Relaxed structures from a DFT study of the gas-phase insertion InF3 + SiH2 → In(SiH2F)F2

They can include metastable forms and fragments. Learned potentials proposed many of the starting structures.

A free molecule (3 F, 2 H, 1 In and 1 Si atoms, singlet), relaxed in ωB97X-D3(BJ):
7
pbc="F F F"
In -0.731 -1.095 -0.163
F -1.792 -2.076 1.134
F -0.918 -2.043 -1.854
F 0.515 1.483 1.653
Si 0.663 0.99 0.134
H 0.176 2.058 -0.768
H 2.087 0.684 -0.137
